Relaxed surfaces of MnTi7O16 (P2/m)

Miller indices refer to the conventional cell with roughly a = 9.1 Å, b = 5.9 Å, c = 4.6 Å, beta = 90.2°. A slab's termination, or an adsorbate's site, needn't be the most stable one. Unless it was free, the lattice is the bulk crystal's, which may come from another functional.

A (201) slab with H2O added as an adsorbate (2 H, 6 Mn, 97 O and 42 Ti atoms), relaxed in r2SCAN with the first 88 atoms held:
147
Lattice="11.7711 0 0 0 12.9473 0 0 0 23.7925" pbc="T T F"
O 2.943 0.077 6.23
O 8.828 0.077 6.23
O 2.943 6.4 6.198
O 8.828 6.4 6.198
O 0 6.476 6.186
O 5.886 6.476 6.186
O 0 12.945 6.224
O 5.886 12.945 6.224
O 1.474 8.505 7.243
O 4.411 8.505 7.243
O 7.36 8.505 7.243
O 10.297 8.505 7.243
O 1.474 10.917 7.24
O 4.411 10.917 7.24
O 7.36 10.917 7.24
O 10.297 10.917 7.24
Ti 1.463 0.012 7.308
Ti 4.422 0.012 7.308
Ti 7.349 0.012 7.308
Ti 10.308 0.012 7.308
O 1.433 2.054 7.283
O 4.452 2.054 7.283
O 7.319 2.054 7.283
O 10.338 2.054 7.283
O 1.435 4.424 7.285
O 4.45 4.424 7.285
O 7.321 4.424 7.285
O 10.336 4.424 7.285
Ti 1.463 6.464 7.274
Ti 4.422 6.464 7.274
Ti 7.349 6.464 7.274
Ti 10.308 6.464 7.274
Mn 0 3.241 7.519
Ti 2.943 3.231 7.535
Mn 5.886 3.241 7.519
Ti 8.828 3.231 7.535
Ti 0 9.708 7.544
Ti 5.886 9.708 7.544
Ti 2.943 9.718 7.551
Ti 8.828 9.718 7.551
O 0 6.484 8.719
O 2.943 6.483 8.722
O 5.886 6.484 8.719
O 8.828 6.483 8.722
O 2.943 12.934 8.738
O 8.828 12.934 8.738
O 0 12.939 8.754
O 5.886 12.939 8.754
O 0 3.236 9.309
O 5.886 3.236 9.309
O 2.943 3.202 9.362
O 8.828 3.202 9.362
O 0 9.712 9.384
O 2.943 9.745 9.389
O 5.886 9.712 9.384
O 8.828 9.745 9.389
Mn 0 0 10.646
Ti 2.943 0 10.646
Mn 5.886 0 10.646
Ti 8.828 0 10.646
O 1.422 1.295 10.637
O 4.464 1.295 10.637
O 7.307 1.295 10.637
O 10.349 1.295 10.637
Ti 1.462 3.221 10.619
Ti 4.423 3.221 10.619
Ti 7.348 3.221 10.619
Ti 10.309 3.221 10.619
O 1.47 5.142 10.638
O 4.415 5.142 10.638
O 7.356 5.142 10.638
O 10.301 5.142 10.638
Ti 0 6.474 10.646
Ti 2.943 6.474 10.646
Ti 5.886 6.474 10.646
Ti 8.828 6.474 10.646
O 1.47 7.805 10.654
O 4.415 7.805 10.654
O 7.356 7.805 10.654
O 10.301 7.805 10.654
Ti 1.462 9.726 10.674
Ti 4.423 9.726 10.674
Ti 7.348 9.726 10.674
Ti 10.309 9.726 10.674
O 1.422 11.652 10.655
O 4.464 11.652 10.655
O 7.307 11.652 10.655
O 10.349 11.652 10.655
O 0 3.237 11.91
O 2.944 3.208 11.909
O 5.886 3.234 11.912
O 8.827 3.207 11.909
O 2.928 9.77 11.912
O 8.841 9.775 11.912
O -0.001 9.703 11.982
O 5.891 9.736 11.975
O -0.001 0.016 12.539
O 5.889 12.945 12.545
O 2.944 0.003 12.558
O 2.939 6.434 12.578
O 5.886 6.387 12.575
O 8.829 6.435 12.579
O 11.768 6.459 12.587
O 8.823 12.939 12.561
Ti 0.001 3.238 13.75
Ti 2.942 3.229 13.747
Ti 8.829 3.228 13.748
Ti 2.948 9.728 13.736
Ti 8.836 9.724 13.729
Ti 5.886 3.209 13.752
O 4.394 8.477 13.834
Mn 0.004 9.699 13.772
O 7.383 8.479 13.85
Mn 5.883 9.642 13.852
O 10.292 2.029 14.05
Ti 1.463 6.491 14.027
Ti 4.406 6.463 13.988
Ti 7.374 6.465 13.987
Ti 10.319 6.487 14.029
O 1.435 8.514 14.011
O 10.335 8.515 14.015
O 1.419 10.893 14.002
O 4.436 10.867 14.014
O 10.354 10.893 14.006
Ti 1.464 12.928 13.984
Ti 4.422 12.907 13.987
Ti 7.353 12.907 13.99
Ti 10.311 12.928 13.985
O 1.48 2.03 14.052
O 4.41 2.019 14.051
O 7.363 2.018 14.053
O 1.473 4.44 14.059
O 4.426 4.437 14.089
O 7.347 4.436 14.09
O 10.298 4.439 14.062
O 7.336 10.853 14.077
O 0.001 0.007 15.071
O 0.001 6.463 15.123
O 2.953 6.537 15.097
O 8.82 6.539 15.1
O 5.886 6.662 15.116
O 2.942 12.865 15.066
O 5.885 12.927 15.075
O 8.832 12.867 15.07
H 5.858 8.209 15.781
O 5.788 9.218 15.811
H 6.532 9.565 16.318

A (201) slab with H2O added as an adsorbate (2 H, 6 Mn, 97 O and 42 Ti atoms), relaxed in r2SCAN with the first 88 atoms held:
147
Lattice="11.7711 0 0 0 12.9473 0 0 0 23.7925" pbc="T T F"
O 2.943 0.077 6.23
O 8.828 0.077 6.23
O 2.943 6.4 6.198
O 8.828 6.4 6.198
O 0 6.476 6.186
O 5.886 6.476 6.186
O 0 12.945 6.224
O 5.886 12.945 6.224
O 1.474 8.505 7.243
O 4.411 8.505 7.243
O 7.36 8.505 7.243
O 10.297 8.505 7.243
O 1.474 10.917 7.24
O 4.411 10.917 7.24
O 7.36 10.917 7.24
O 10.297 10.917 7.24
Ti 1.463 0.012 7.308
Ti 4.422 0.012 7.308
Ti 7.349 0.012 7.308
Ti 10.308 0.012 7.308
O 1.433 2.054 7.283
O 4.452 2.054 7.283
O 7.319 2.054 7.283
O 10.338 2.054 7.283
O 1.435 4.424 7.285
O 4.45 4.424 7.285
O 7.321 4.424 7.285
O 10.336 4.424 7.285
Ti 1.463 6.464 7.274
Ti 4.422 6.464 7.274
Ti 7.349 6.464 7.274
Ti 10.308 6.464 7.274
Mn 0 3.241 7.519
Ti 2.943 3.231 7.535
Mn 5.886 3.241 7.519
Ti 8.828 3.231 7.535
Ti 0 9.708 7.544
Ti 5.886 9.708 7.544
Ti 2.943 9.718 7.551
Ti 8.828 9.718 7.551
O 0 6.484 8.719
O 2.943 6.483 8.722
O 5.886 6.484 8.719
O 8.828 6.483 8.722
O 2.943 12.934 8.738
O 8.828 12.934 8.738
O 0 12.939 8.754
O 5.886 12.939 8.754
O 0 3.236 9.309
O 5.886 3.236 9.309
O 2.943 3.202 9.362
O 8.828 3.202 9.362
O 0 9.712 9.384
O 2.943 9.745 9.389
O 5.886 9.712 9.384
O 8.828 9.745 9.389
Mn 0 0 10.646
Ti 2.943 0 10.646
Mn 5.886 0 10.646
Ti 8.828 0 10.646
O 1.422 1.295 10.637
O 4.464 1.295 10.637
O 7.307 1.295 10.637
O 10.349 1.295 10.637
Ti 1.462 3.221 10.619
Ti 4.423 3.221 10.619
Ti 7.348 3.221 10.619
Ti 10.309 3.221 10.619
O 1.47 5.142 10.638
O 4.415 5.142 10.638
O 7.356 5.142 10.638
O 10.301 5.142 10.638
Ti 0 6.474 10.646
Ti 2.943 6.474 10.646
Ti 5.886 6.474 10.646
Ti 8.828 6.474 10.646
O 1.47 7.805 10.654
O 4.415 7.805 10.654
O 7.356 7.805 10.654
O 10.301 7.805 10.654
Ti 1.462 9.726 10.674
Ti 4.423 9.726 10.674
Ti 7.348 9.726 10.674
Ti 10.309 9.726 10.674
O 1.422 11.652 10.655
O 4.464 11.652 10.655
O 7.307 11.652 10.655
O 10.349 11.652 10.655
O 0.001 3.239 11.913
O 2.943 3.205 11.906
O 5.885 3.239 11.913
O 8.828 3.205 11.906
O 8.829 9.75 11.928
O 2.941 9.753 11.932
O 5.905 9.722 11.965
O 11.754 9.73 11.963
O 0.001 0.007 12.542
O 5.887 0.016 12.539
O 2.94 0.021 12.557
O 8.829 0.011 12.56
O 2.943 6.408 12.573
O 5.889 6.441 12.579
O 11.766 6.436 12.578
O 8.829 6.455 12.583
Ti 2.942 3.233 13.744
Ti 8.829 3.228 13.744
Mn 5.897 9.689 13.746
Mn 11.764 9.684 13.742
Ti 0.001 3.24 13.753
Ti 5.886 3.241 13.753
Ti 8.83 9.739 13.752
O 1.384 8.496 13.877
O 4.494 8.499 13.883
Ti 2.957 9.739 13.854
Ti 1.448 6.492 13.986
Ti 4.439 6.487 13.989
Ti 7.356 6.487 14.025
Ti 10.301 6.484 14.024
O 7.329 8.515 14
O 10.329 8.512 13.996
O 1.418 10.876 14.016
O 4.474 10.889 13.967
O 7.326 10.894 14.01
O 10.33 10.892 14.016
Ti 1.462 12.931 13.98
Ti 4.425 12.935 13.979
Ti 7.351 12.932 13.987
Ti 10.307 12.929 13.989
O 1.476 2.029 14.058
O 4.41 2.031 14.058
O 7.357 2.032 14.054
O 10.301 2.031 14.052
O 1.48 4.446 14.075
O 4.406 4.447 14.076
O 7.36 4.442 14.062
O 10.298 4.441 14.065
O 0.01 6.484 15.107
O 5.877 6.481 15.106
O 8.829 6.539 15.11
O 2.943 6.69 15.099
O 2.944 12.838 15.061
O 0.002 12.945 15.073
O 5.883 12.944 15.069
O 8.828 12.882 15.07
H 2.985 8.226 15.9
O 3.026 9.223 15.937
H 2.323 9.529 16.519

A (201) slab with NH3 added as an adsorbate (3 H, 6 Mn, 1 N, 96 O and 42 Ti atoms), relaxed in r2SCAN with the first 88 atoms held:
148
Lattice="11.7711 0 0 0 12.9473 0 0 0 23.7925" pbc="T T F"
O 2.943 0.077 6.23
O 8.828 0.077 6.23
O 2.943 6.4 6.198
O 8.828 6.4 6.198
O 0 6.476 6.186
O 5.886 6.476 6.186
O 0 12.945 6.224
O 5.886 12.945 6.224
O 1.474 8.505 7.243
O 4.411 8.505 7.243
O 7.36 8.505 7.243
O 10.297 8.505 7.243
O 1.474 10.917 7.24
O 4.411 10.917 7.24
O 7.36 10.917 7.24
O 10.297 10.917 7.24
Ti 1.463 0.012 7.308
Ti 4.422 0.012 7.308
Ti 7.349 0.012 7.308
Ti 10.308 0.012 7.308
O 1.433 2.054 7.283
O 4.452 2.054 7.283
O 7.319 2.054 7.283
O 10.338 2.054 7.283
O 1.435 4.424 7.285
O 4.45 4.424 7.285
O 7.321 4.424 7.285
O 10.336 4.424 7.285
Ti 1.463 6.464 7.274
Ti 4.422 6.464 7.274
Ti 7.349 6.464 7.274
Ti 10.308 6.464 7.274
Mn 0 3.241 7.519
Ti 2.943 3.231 7.535
Mn 5.886 3.241 7.519
Ti 8.828 3.231 7.535
Ti 0 9.708 7.544
Ti 5.886 9.708 7.544
Ti 2.943 9.718 7.551
Ti 8.828 9.718 7.551
O 0 6.484 8.719
O 2.943 6.483 8.722
O 5.886 6.484 8.719
O 8.828 6.483 8.722
O 2.943 12.934 8.738
O 8.828 12.934 8.738
O 0 12.939 8.754
O 5.886 12.939 8.754
O 0 3.236 9.309
O 5.886 3.236 9.309
O 2.943 3.202 9.362
O 8.828 3.202 9.362
O 0 9.712 9.384
O 2.943 9.745 9.389
O 5.886 9.712 9.384
O 8.828 9.745 9.389
Mn 0 0 10.646
Ti 2.943 0 10.646
Mn 5.886 0 10.646
Ti 8.828 0 10.646
O 1.422 1.295 10.637
O 4.464 1.295 10.637
O 7.307 1.295 10.637
O 10.349 1.295 10.637
Ti 1.462 3.221 10.619
Ti 4.423 3.221 10.619
Ti 7.348 3.221 10.619
Ti 10.309 3.221 10.619
O 1.47 5.142 10.638
O 4.415 5.142 10.638
O 7.356 5.142 10.638
O 10.301 5.142 10.638
Ti 0 6.474 10.646
Ti 2.943 6.474 10.646
Ti 5.886 6.474 10.646
Ti 8.828 6.474 10.646
O 1.47 7.805 10.654
O 4.415 7.805 10.654
O 7.356 7.805 10.654
O 10.301 7.805 10.654
Ti 1.462 9.726 10.674
Ti 4.423 9.726 10.674
Ti 7.348 9.726 10.674
Ti 10.309 9.726 10.674
O 1.422 11.652 10.655
O 4.464 11.652 10.655
O 7.307 11.652 10.655
O 10.349 11.652 10.655
O 0 3.236 11.91
O 2.944 3.205 11.908
O 5.885 3.235 11.912
O 8.827 3.205 11.908
O 2.929 9.755 11.914
O 8.841 9.755 11.914
O 0 9.708 11.985
O 5.885 9.72 11.964
O 0 0.015 12.543
O 5.885 0.012 12.545
O 2.943 0.007 12.562
O 8.828 0.007 12.562
O 5.889 6.424 12.581
O 0.003 6.458 12.583
O 2.945 6.45 12.579
O 8.833 6.451 12.579
Ti 2.941 3.23 13.746
Ti 8.826 3.23 13.746
Ti 11.769 3.238 13.748
Ti 2.932 9.719 13.728
Ti 8.836 9.718 13.727
Ti 5.884 3.227 13.751
Mn 11.769 9.704 13.774
O 4.399 8.503 13.943
O 7.367 8.503 13.942
Mn 5.884 9.685 13.885
Ti 1.445 6.485 14.026
Ti 4.397 6.477 14.005
Ti 7.343 6.477 14.006
Ti 10.295 6.485 14.025
O 1.428 8.517 14.015
O 10.338 8.517 14.015
O 1.42 10.895 14.015
O 4.414 10.886 14.017
O 7.352 10.886 14.017
O 10.346 10.896 14.015
Ti 1.457 12.932 13.988
Ti 4.413 12.924 13.984
Ti 7.347 12.923 13.983
Ti 10.303 12.932 13.989
O 1.475 2.031 14.054
O 4.41 2.024 14.06
O 7.356 2.024 14.06
O 10.292 2.031 14.055
O 1.472 4.439 14.058
O 4.416 4.44 14.076
O 7.35 4.439 14.076
O 10.294 4.439 14.057
O 11.768 0.009 15.076
O 2.94 6.536 15.104
O 8.82 6.536 15.104
O 11.765 6.464 15.12
O 5.881 6.572 15.12
O 2.938 12.875 15.073
O 5.883 12.905 15.078
O 8.827 12.875 15.073
N 5.883 9.498 15.898
H 5.882 8.487 16.066
H 5.062 9.933 16.303
H 6.705 9.931 16.304

A (201) slab with NH3 added as an adsorbate (3 H, 6 Mn, 1 N, 96 O and 42 Ti atoms), relaxed in r2SCAN with the first 88 atoms held:
148
Lattice="11.7711 0 0 0 12.9473 0 0 0 23.7925" pbc="T T F"
O 2.943 0.077 6.23
O 8.828 0.077 6.23
O 2.943 6.4 6.198
O 8.828 6.4 6.198
O 0 6.476 6.186
O 5.886 6.476 6.186
O 0 12.945 6.224
O 5.886 12.945 6.224
O 1.474 8.505 7.243
O 4.411 8.505 7.243
O 7.36 8.505 7.243
O 10.297 8.505 7.243
O 1.474 10.917 7.24
O 4.411 10.917 7.24
O 7.36 10.917 7.24
O 10.297 10.917 7.24
Ti 1.463 0.012 7.308
Ti 4.422 0.012 7.308
Ti 7.349 0.012 7.308
Ti 10.308 0.012 7.308
O 1.433 2.054 7.283
O 4.452 2.054 7.283
O 7.319 2.054 7.283
O 10.338 2.054 7.283
O 1.435 4.424 7.285
O 4.45 4.424 7.285
O 7.321 4.424 7.285
O 10.336 4.424 7.285
Ti 1.463 6.464 7.274
Ti 4.422 6.464 7.274
Ti 7.349 6.464 7.274
Ti 10.308 6.464 7.274
Mn 0 3.241 7.519
Ti 2.943 3.231 7.535
Mn 5.886 3.241 7.519
Ti 8.828 3.231 7.535
Ti 0 9.708 7.544
Ti 5.886 9.708 7.544
Ti 2.943 9.718 7.551
Ti 8.828 9.718 7.551
O 0 6.484 8.719
O 2.943 6.483 8.722
O 5.886 6.484 8.719
O 8.828 6.483 8.722
O 2.943 12.934 8.738
O 8.828 12.934 8.738
O 0 12.939 8.754
O 5.886 12.939 8.754
O 0 3.236 9.309
O 5.886 3.236 9.309
O 2.943 3.202 9.362
O 8.828 3.202 9.362
O 0 9.712 9.384
O 2.943 9.745 9.389
O 5.886 9.712 9.384
O 8.828 9.745 9.389
Mn 0 0 10.646
Ti 2.943 0 10.646
Mn 5.886 0 10.646
Ti 8.828 0 10.646
O 1.422 1.295 10.637
O 4.464 1.295 10.637
O 7.307 1.295 10.637
O 10.349 1.295 10.637
Ti 1.462 3.221 10.619
Ti 4.423 3.221 10.619
Ti 7.348 3.221 10.619
Ti 10.309 3.221 10.619
O 1.47 5.142 10.638
O 4.415 5.142 10.638
O 7.356 5.142 10.638
O 10.301 5.142 10.638
Ti 0 6.474 10.646
Ti 2.943 6.474 10.646
Ti 5.886 6.474 10.646
Ti 8.828 6.474 10.646
O 1.47 7.805 10.654
O 4.415 7.805 10.654
O 7.356 7.805 10.654
O 10.301 7.805 10.654
Ti 1.462 9.726 10.674
Ti 4.423 9.726 10.674
Ti 7.348 9.726 10.674
Ti 10.309 9.726 10.674
O 1.422 11.652 10.655
O 4.464 11.652 10.655
O 7.307 11.652 10.655
O 10.349 11.652 10.655
O 0.001 3.237 11.913
O 2.943 3.205 11.906
O 5.885 3.237 11.913
O 8.829 3.202 11.906
O 2.943 9.749 11.926
O 8.828 9.747 11.929
O 5.902 9.715 11.966
O 11.754 9.715 11.966
O 5.887 0.017 12.542
O 11.769 0.018 12.542
O 2.943 0.031 12.558
O 8.829 0.012 12.562
O 2.946 6.431 12.575
O 5.892 6.45 12.579
O 11.768 6.449 12.578
O 8.832 6.457 12.58
Ti 2.943 3.239 13.743
Ti 8.828 3.223 13.743
Mn 5.896 9.694 13.745
Mn 11.76 9.695 13.745
Ti 0 3.243 13.752
Ti 5.885 3.242 13.752
Ti 8.828 9.722 13.751
O 1.402 8.516 13.942
O 4.484 8.516 13.944
Ti 2.943 9.76 13.864
Ti 1.45 6.497 14.001
Ti 4.419 6.497 14
Ti 7.343 6.483 14.023
Ti 10.296 6.483 14.022
O 7.328 8.515 14.005
O 10.329 8.516 14.007
O 1.398 10.897 13.971
O 4.488 10.897 13.971
O 7.328 10.894 14.013
O 10.328 10.894 14.013
Ti 1.457 12.941 13.975
Ti 4.424 12.941 13.977
Ti 7.35 12.929 13.988
Ti 10.303 12.931 13.989
O 1.477 2.032 14.065
O 4.407 2.032 14.067
O 7.357 2.029 14.055
O 10.299 2.03 14.057
O 1.476 4.446 14.066
O 4.409 4.446 14.067
O 7.359 4.439 14.061
O 10.297 4.44 14.062
O 0.006 6.48 15.11
O 5.878 6.478 15.11
O 8.827 6.538 15.107
O 2.941 6.624 15.098
O 2.941 12.815 15.061
O 0.003 12.943 15.074
O 5.883 12.945 15.074
O 8.827 12.88 15.074
N 2.944 9.525 16.065
H 2.945 8.516 16.227
H 2.129 9.929 16.512
H 3.761 9.929 16.51

A (201) slab (6 Mn, 96 O and 42 Ti atoms), relaxed in r2SCAN with the first 88 atoms held:
144
Lattice="11.7711 0 0 0 12.9473 0 0 0 23.7925" pbc="T T F"
O 2.943 0.077 6.23
O 8.828 0.077 6.23
O 2.943 6.4 6.198
O 8.828 6.4 6.198
O 0 6.476 6.186
O 5.886 6.476 6.186
O 0 12.945 6.224
O 5.886 12.945 6.224
O 1.474 8.505 7.243
O 4.411 8.505 7.243
O 7.36 8.505 7.243
O 10.297 8.505 7.243
O 1.474 10.917 7.24
O 4.411 10.917 7.24
O 7.36 10.917 7.24
O 10.297 10.917 7.24
Ti 1.463 0.012 7.308
Ti 4.422 0.012 7.308
Ti 7.349 0.012 7.308
Ti 10.308 0.012 7.308
O 1.433 2.054 7.283
O 4.452 2.054 7.283
O 7.319 2.054 7.283
O 10.338 2.054 7.283
O 1.435 4.424 7.285
O 4.45 4.424 7.285
O 7.321 4.424 7.285
O 10.336 4.424 7.285
Ti 1.463 6.464 7.274
Ti 4.422 6.464 7.274
Ti 7.349 6.464 7.274
Ti 10.308 6.464 7.274
Mn 0 3.241 7.519
Ti 2.943 3.231 7.535
Mn 5.886 3.241 7.519
Ti 8.828 3.231 7.535
Ti 0 9.708 7.544
Ti 5.886 9.708 7.544
Ti 2.943 9.718 7.551
Ti 8.828 9.718 7.551
O 0 6.484 8.719
O 2.943 6.483 8.722
O 5.886 6.484 8.719
O 8.828 6.483 8.722
O 2.943 12.934 8.738
O 8.828 12.934 8.738
O 0 12.939 8.754
O 5.886 12.939 8.754
O 0 3.236 9.309
O 5.886 3.236 9.309
O 2.943 3.202 9.362
O 8.828 3.202 9.362
O 0 9.712 9.384
O 2.943 9.745 9.389
O 5.886 9.712 9.384
O 8.828 9.745 9.389
Mn 0 0 10.646
Ti 2.943 0 10.646
Mn 5.886 0 10.646
Ti 8.828 0 10.646
O 1.422 1.295 10.637
O 4.464 1.295 10.637
O 7.307 1.295 10.637
O 10.349 1.295 10.637
Ti 1.462 3.221 10.619
Ti 4.423 3.221 10.619
Ti 7.348 3.221 10.619
Ti 10.309 3.221 10.619
O 1.47 5.142 10.638
O 4.415 5.142 10.638
O 7.356 5.142 10.638
O 10.301 5.142 10.638
Ti 0 6.474 10.646
Ti 2.943 6.474 10.646
Ti 5.886 6.474 10.646
Ti 8.828 6.474 10.646
O 1.47 7.805 10.654
O 4.415 7.805 10.654
O 7.356 7.805 10.654
O 10.301 7.805 10.654
Ti 1.462 9.726 10.674
Ti 4.423 9.726 10.674
Ti 7.348 9.726 10.674
Ti 10.309 9.726 10.674
O 1.422 11.652 10.655
O 4.464 11.652 10.655
O 7.307 11.652 10.655
O 10.349 11.652 10.655
O 0 3.235 11.909
O 2.942 3.203 11.903
O 5.885 3.236 11.908
O 8.828 3.203 11.903
O 2.943 9.746 11.93
O 8.828 9.746 11.93
O 0 9.711 11.983
O 5.885 9.712 11.983
O 0 0.01 12.538
O 5.885 0.01 12.538
O 2.942 0.008 12.555
O 8.829 0.008 12.555
O 0.003 6.463 12.575
O 2.945 6.461 12.57
O 5.888 6.458 12.574
O 8.833 6.461 12.57
Ti 2.938 3.231 13.742
Ti 5.884 3.236 13.749
Ti 8.829 3.231 13.742
Ti 11.769 3.239 13.749
Ti 2.944 9.717 13.757
Mn 5.884 9.705 13.772
Ti 8.824 9.717 13.757
Mn 11.769 9.706 13.774
Ti 1.45 6.487 14.019
Ti 4.408 6.48 14.019
Ti 7.335 6.481 14.019
Ti 10.294 6.487 14.018
O 1.434 8.523 14.007
O 4.448 8.522 14.004
O 7.319 8.522 14.004
O 10.332 8.523 14.007
O 1.43 10.893 14.01
O 4.451 10.893 14.011
O 7.316 10.893 14.011
O 10.337 10.893 14.01
Ti 1.459 12.932 13.984
Ti 4.417 12.937 13.986
Ti 7.344 12.936 13.985
Ti 10.302 12.933 13.985
O 1.473 2.03 14.051
O 4.409 2.029 14.051
O 7.358 2.029 14.051
O 10.294 2.03 14.051
O 1.472 4.442 14.05
O 4.409 4.442 14.054
O 7.357 4.442 14.054
O 10.295 4.442 14.05
O 5.883 0.003 15.07
O 11.769 0.002 15.069
O 2.937 6.547 15.095
O 5.88 6.471 15.108
O 8.824 6.547 15.095
O 11.766 6.47 15.108
O 2.94 12.869 15.065
O 8.826 12.869 15.065

A (201) slab (6 Mn, 96 O and 42 Ti atoms), relaxed in HSE06+D4 with the first 88 atoms held:
144
Lattice="11.7711 0 0 0 12.9473 0 0 0 23.7925" pbc="T T F"
O 2.943 0.077 6.23
O 8.828 0.077 6.23
O 2.943 6.4 6.198
O 8.828 6.4 6.198
O 0 6.476 6.186
O 5.886 6.476 6.186
O 0 12.945 6.224
O 5.886 12.945 6.224
O 1.474 8.505 7.243
O 4.411 8.505 7.243
O 7.36 8.505 7.243
O 10.297 8.505 7.243
O 1.474 10.917 7.24
O 4.411 10.917 7.24
O 7.36 10.917 7.24
O 10.297 10.917 7.24
Ti 1.463 0.012 7.308
Ti 4.422 0.012 7.308
Ti 7.349 0.012 7.308
Ti 10.308 0.012 7.308
O 1.433 2.054 7.283
O 4.452 2.054 7.283
O 7.319 2.054 7.283
O 10.338 2.054 7.283
O 1.435 4.424 7.285
O 4.45 4.424 7.285
O 7.321 4.424 7.285
O 10.336 4.424 7.285
Ti 1.463 6.464 7.274
Ti 4.422 6.464 7.274
Ti 7.349 6.464 7.274
Ti 10.308 6.464 7.274
Mn 0 3.241 7.519
Ti 2.943 3.231 7.535
Mn 5.886 3.241 7.519
Ti 8.828 3.231 7.535
Ti 0 9.708 7.544
Ti 5.886 9.708 7.544
Ti 2.943 9.718 7.551
Ti 8.828 9.718 7.551
O 0 6.484 8.719
O 2.943 6.483 8.722
O 5.886 6.484 8.719
O 8.828 6.483 8.722
O 2.943 12.934 8.738
O 8.828 12.934 8.738
O 0 12.939 8.754
O 5.886 12.939 8.754
O 0 3.236 9.309
O 5.886 3.236 9.309
O 2.943 3.202 9.362
O 8.828 3.202 9.362
O 0 9.712 9.384
O 2.943 9.745 9.389
O 5.886 9.712 9.384
O 8.828 9.745 9.389
Mn 0 0 10.646
Ti 2.943 0 10.646
Mn 5.886 0 10.646
Ti 8.828 0 10.646
O 1.422 1.295 10.637
O 4.464 1.295 10.637
O 7.307 1.295 10.637
O 10.349 1.295 10.637
Ti 1.462 3.221 10.619
Ti 4.423 3.221 10.619
Ti 7.348 3.221 10.619
Ti 10.309 3.221 10.619
O 1.47 5.142 10.638
O 4.415 5.142 10.638
O 7.356 5.142 10.638
O 10.301 5.142 10.638
Ti 0 6.474 10.646
Ti 2.943 6.474 10.646
Ti 5.886 6.474 10.646
Ti 8.828 6.474 10.646
O 1.47 7.805 10.654
O 4.415 7.805 10.654
O 7.356 7.805 10.654
O 10.301 7.805 10.654
Ti 1.462 9.726 10.674
Ti 4.423 9.726 10.674
Ti 7.348 9.726 10.674
Ti 10.309 9.726 10.674
O 1.422 11.652 10.655
O 4.464 11.652 10.655
O 7.307 11.652 10.655
O 10.349 11.652 10.655
O 0 3.236 11.886
O 2.943 3.203 11.882
O 5.886 3.236 11.886
O 8.828 3.203 11.882
O 2.943 9.745 11.909
O 8.828 9.745 11.909
O 0 9.711 11.962
O 5.886 9.711 11.962
O 0 0.011 12.522
O 2.943 0.009 12.533
O 5.886 0.011 12.522
O 8.828 0.009 12.533
O 2.943 6.465 12.549
O 8.828 6.465 12.549
O 0 6.462 12.552
O 5.886 6.462 12.552
Ti 0 3.24 13.714
Ti 2.943 3.229 13.708
Ti 5.886 3.24 13.714
Ti 8.828 3.229 13.708
Mn 0 9.707 13.743
Ti 2.943 9.716 13.723
Mn 5.886 9.707 13.743
Ti 8.828 9.716 13.723
Ti 1.463 12.936 13.946
Ti 4.423 12.936 13.946
Ti 7.348 12.936 13.946
Ti 10.308 12.936 13.946
O 1.474 2.038 14.002
O 4.412 2.038 14.002
O 7.359 2.038 14.002
O 10.297 2.038 14.002
O 1.474 4.436 14.001
O 4.412 4.436 14.001
O 7.359 4.436 14.001
O 10.297 4.436 14.001
Ti 1.464 6.483 13.977
Ti 4.422 6.483 13.977
Ti 7.349 6.483 13.977
Ti 10.307 6.483 13.977
O 1.438 8.53 13.962
O 4.447 8.53 13.962
O 7.324 8.53 13.962
O 10.333 8.53 13.962
O 1.436 10.887 13.965
O 4.449 10.887 13.965
O 7.322 10.887 13.965
O 10.335 10.887 13.965
O 0 0.002 15.013
O 5.886 0.002 15.013
O 0 6.472 15.048
O 2.943 6.541 15.036
O 5.886 6.472 15.048
O 8.828 6.541 15.036
O 2.943 12.876 15.006
O 8.828 12.876 15.006
